Relaxed surfaces of Ta3NO6 (Pa-3)

Miller indices refer to the conventional cell with roughly a = 9.1 Å. A slab's termination, or an adsorbate's site, needn't be the most stable one. Unless it was free, the lattice is the bulk crystal's, which may come from another functional.

A (100) slab (8 N, 48 O and 24 Ta atoms), relaxed in r2SCAN:
80
Lattice="9.0726 0 0 0 9.0726 0 0 0 34.2192" pbc="T T F"
O 3.672 0.753 7.633
O 0.865 5.289 7.633
Ta 3.569 1.363 9.237
Ta 0.968 5.899 9.237
O 4.073 3.253 9.301
O 0.463 7.789 9.301
O 1.792 1.047 9.917
O 2.744 5.583 9.917
N 4.755 0.321 10.341
N 8.854 4.858 10.341
Ta 0.239 0.121 10.522
Ta 4.297 4.657 10.522
O 8.415 1.845 10.644
O 5.193 6.381 10.644
O 6.098 3.905 10.953
O 7.511 8.442 10.953
Ta 7.907 3.574 11.227
Ta 5.702 8.11 11.227
O 3.572 4.039 12.143
O 0.964 8.575 12.143
O 8.282 3.77 13.089
O 5.327 8.306 13.089
O 3.985 1.49 13.937
Ta 3.436 3.264 13.873
O 0.551 6.026 13.937
Ta 1.1 7.801 13.873
O 1.666 3.414 14.363
O 2.871 7.95 14.363
Ta 9.018 4.323 14.779
Ta 4.59 8.859 14.779
N 4.471 4.285 15.021
N 0.065 8.821 15.021
O 6.251 0.615 15.411
O 7.357 5.152 15.411
O 8.481 2.661 15.696
O 5.127 7.197 15.696
Ta 8.007 0.884 15.995
Ta 5.602 5.421 15.995
O 3.67 0.461 16.44
O 0.867 4.997 16.44
O 8.206 0.461 17.779
O 5.403 4.997 17.779
Ta 3.471 0.884 18.224
Ta 1.065 5.421 18.224
O 3.945 2.661 18.523
O 0.591 7.197 18.523
O 1.715 0.615 18.808
O 2.821 5.152 18.808
N 9.008 4.285 19.198
N 4.601 8.821 19.198
Ta 4.482 4.323 19.441
Ta 0.054 8.859 19.441
O 6.202 3.414 19.857
O 7.407 7.95 19.857
O 8.522 1.49 20.282
Ta 7.972 3.264 20.346
O 5.087 6.026 20.282
Ta 5.637 7.801 20.346
O 3.746 3.77 21.131
O 0.791 8.306 21.131
O 8.108 4.039 22.076
O 5.501 8.575 22.076
Ta 3.37 3.574 22.992
Ta 1.166 8.11 22.992
O 1.561 3.905 23.266
O 2.975 8.442 23.266
O 3.879 1.845 23.575
O 0.657 6.381 23.575
Ta 4.775 0.121 23.697
Ta 8.834 4.657 23.697
N 0.219 0.321 23.878
N 4.318 4.858 23.878
O 6.328 1.047 24.302
O 7.28 5.583 24.302
O 8.61 3.253 24.918
O 4.999 7.789 24.918
Ta 8.105 1.363 24.982
Ta 5.504 5.899 24.982
O 8.208 0.753 26.586
O 5.401 5.289 26.586
